Relaxed structures: Imm2 Cu2SnTe3(121) on P63/mmc Ru(10-11)

2 cells of Cu2SnTe3(121) on 8 of Ru(10-11), with [3-1-1] along [10-1-2]; the film is strained by +0.7% and −4.8% in the plane and +1.7% along its normal. The learned potential PET-MAD placed the film on the substrate, for up to three pairs of terminations. DFT then relaxed up to 6 Å on each side of the interface, with the rest of the substrate held and the rest of the film rigid, and the same atoms of each slab alone.

The interface (16 Cu, 96 Ru, 8 Sn and 24 Te atoms), relaxed in r2SCAN+rVV10:
144
Lattice="0 9.7305 0 -10.7966 0 0 0 0 38.4" pbc="T T F"
Ru -8.099 4.692 7.265
Ru -5.4 4.692 7.265
Ru -2.7 4.692 7.265
Ru -0.001 4.692 7.265
Ru -9.448 9.557 7.265
Ru -6.749 9.557 7.265
Ru -4.05 9.557 7.265
Ru -1.351 9.557 7.265
Ru -9.447 2.472 7.55
Ru -6.748 2.472 7.55
Ru -4.049 2.472 7.55
Ru -1.35 2.472 7.55
Ru -8.098 7.337 7.55
Ru -5.398 7.337 7.55
Ru -2.699 7.337 7.55
Ru 0 7.337 7.55
Ru -8.1 0.918 9.221
Ru -5.4 0.918 9.221
Ru -2.701 0.918 9.221
Ru -0.002 0.918 9.221
Ru -9.449 5.783 9.221
Ru -6.75 5.783 9.221
Ru -4.051 5.783 9.221
Ru -1.352 5.783 9.221
Ru -8.098 3.544 9.526
Ru -5.399 3.544 9.526
Ru -2.7 3.544 9.526
Ru 0 3.544 9.526
Ru -9.447 8.409 9.526
Ru -6.748 8.409 9.526
Ru -4.049 8.409 9.526
Ru -1.35 8.409 9.526
Ru -9.448 2.057 11.275
Ru -6.749 2.057 11.275
Ru -4.049 2.057 11.275
Ru -1.35 2.057 11.275
Ru -8.098 6.922 11.275
Ru -5.399 6.922 11.275
Ru -2.7 6.922 11.275
Ru -0.001 6.922 11.275
Ru -9.448 4.677 11.612
Ru -6.748 4.677 11.612
Ru -4.049 4.677 11.612
Ru -1.35 4.677 11.612
Ru -8.098 9.542 11.612
Ru -5.399 9.542 11.612
Ru -2.7 9.542 11.612
Ru 0 9.542 11.612
Ru -8.099 3.191 13.321
Ru -5.4 3.193 13.302
Ru -2.703 3.195 13.293
Ru 0.001 3.2 13.301
Ru -4.052 8.044 13.299
Ru -9.443 8.051 13.307
Ru -6.75 8.06 13.31
Ru -1.346 8.052 13.305
Ru -4.049 0.941 13.638
Ru -6.76 0.958 13.639
Ru -1.351 0.95 13.629
Ru -9.451 0.948 13.654
Ru -10.789 5.819 13.653
Ru -8.089 5.811 13.667
Ru -5.403 5.812 13.662
Ru -2.699 5.804 13.661
Ru -5.401 9.226 15.323
Ru -2.705 9.194 15.307
Ru -9.449 4.346 15.387
Ru -6.734 4.342 15.411
Ru -4.053 4.318 15.392
Ru -1.349 4.361 15.355
Ru -8.1 9.204 15.369
Ru -0.003 9.214 15.36
Ru -8.105 2.099 15.744
Ru -5.408 2.093 15.676
Ru -2.676 2.098 15.68
Ru -0.018 2.103 15.688
Ru -4.039 6.948 15.748
Ru -9.448 6.956 15.725
Ru -6.747 6.954 15.742
Ru -1.348 6.964 15.732
Ru -1.371 0.535 17.317
Ru -4.027 0.564 17.323
Ru -9.45 0.538 17.405
Ru -6.723 0.577 17.357
Ru -8.099 5.411 17.415
Ru -5.372 5.42 17.438
Ru -2.704 5.405 17.437
Ru -0.011 5.411 17.381
Ru -4.041 3.117 17.679
Ru -9.487 3.16 17.697
Ru -6.742 3.163 17.703
Ru -1.407 3.18 17.657
Ru -10.753 8.073 17.683
Ru -8.104 8.074 17.734
Ru -2.73 8.127 17.667
Ru -5.294 8.151 17.653
Cu -5.422 1.499 19.329
Te -0.262 1.569 19.405
Cu -9.459 6.473 19.4
Te -1.354 6.621 19.404
Te -6.508 6.799 19.417
Te -8.202 4.047 19.719
Sn -7.938 0.326 19.791
Sn -3.997 4.815 19.805
Te -4.18 2.383 21.333
Te -9.407 8.001 21.411
Cu -1.773 1.82 21.878
Cu -7.3 6.784 22.105
Sn -3.393 7.082 22.107
Sn -8.738 2.332 22.295
Te -0.328 3.836 22.307
Te -5.674 8.728 22.31
Te -1.708 9.397 23.218
Te -7.028 4.571 23.27
Cu -4.724 3.515 23.634
Cu -10.215 8.505 23.798
Te -8.691 0.636 24.546
Te -3.324 5.483 24.453
Cu -0.938 4.569 24.604
Cu -6.336 9.435 24.604
Te -5.037 1.74 25.428
Te -10.435 6.606 25.428
Sn -2.539 0.642 25.786
Sn -7.937 5.508 25.786
Te -0.818 2.799 26.462
Te -6.216 7.664 26.462
Cu -9.359 1.697 26.72
Cu -3.961 6.562 26.72
Te -7.832 3.496 27.709
Te -2.434 8.361 27.709
Cu -5.481 2.434 27.839
Cu -0.082 7.299 27.839
Te -4.133 4.574 28.292
Te -9.531 9.439 28.292
Sn -1.595 3.779 29.099
Sn -6.993 8.644 29.099
Cu -2.953 0.343 29.485
Cu -8.352 5.208 29.485
Cu -0.415 0.606 29.807
Cu -5.814 5.471 29.807
Te -5.387 0.972 29.898
Te -10.785 5.837 29.898
Te -1.901 1.958 31.17
Te -7.299 6.823 31.17

The strained slab of Imm2 Cu2SnTe3(121) alone (16 Cu, 8 Sn and 24 Te atoms), relaxed in r2SCAN+rVV10:
48
Lattice="0 9.7305 0 -10.7966 0 0 0 0 25.6" pbc="T T F"
Te -6.923 5.341 6.698
Sn -9.353 8.872 6.831
Te -1.257 0.126 7.079
Te -8.08 1.666 7.613
Te -2.425 7.159 7.656
Sn -4.644 5.04 8.058
Cu -6.035 0.836 8.744
Cu -0.551 5.897 8.773
Cu -1.73 1.559 9.12
Te -4.153 2.411 9.099
Cu -6.987 6.279 9.07
Te -9.345 7.325 9.23
Te -0.555 3.682 9.963
Te -5.883 8.434 10.04
Sn -8.821 2.543 10.154
Sn -3.287 7.533 10.323
Te -6.975 4.565 11.01
Te -1.481 9.6 11.026
Cu -4.686 3.476 11.351
Cu -10.074 8.404 11.41
Te -8.701 0.663 12.226
Te -3.329 5.471 12.226
Cu -0.949 4.559 12.338
Cu -6.347 9.425 12.338
Te -5.048 1.73 13.161
Te -10.446 6.596 13.161
Sn -2.55 0.632 13.519
Sn -7.948 5.498 13.519
Te -0.829 2.789 14.195
Te -6.227 7.654 14.195
Cu -9.37 1.687 14.453
Cu -3.971 6.552 14.453
Te -7.843 3.486 15.442
Te -2.445 8.351 15.442
Cu -5.491 2.424 15.572
Cu -0.093 7.289 15.572
Te -4.144 4.564 16.025
Te -9.542 9.429 16.025
Sn -1.606 3.769 16.832
Sn -7.004 8.634 16.832
Cu -2.964 0.333 17.218
Cu -8.362 5.198 17.218
Cu -0.426 0.596 17.54
Cu -5.824 5.461 17.54
Te -5.398 0.962 17.632
Te 0.001 5.827 17.632
Te -1.912 1.947 18.904
Te -7.31 6.813 18.904
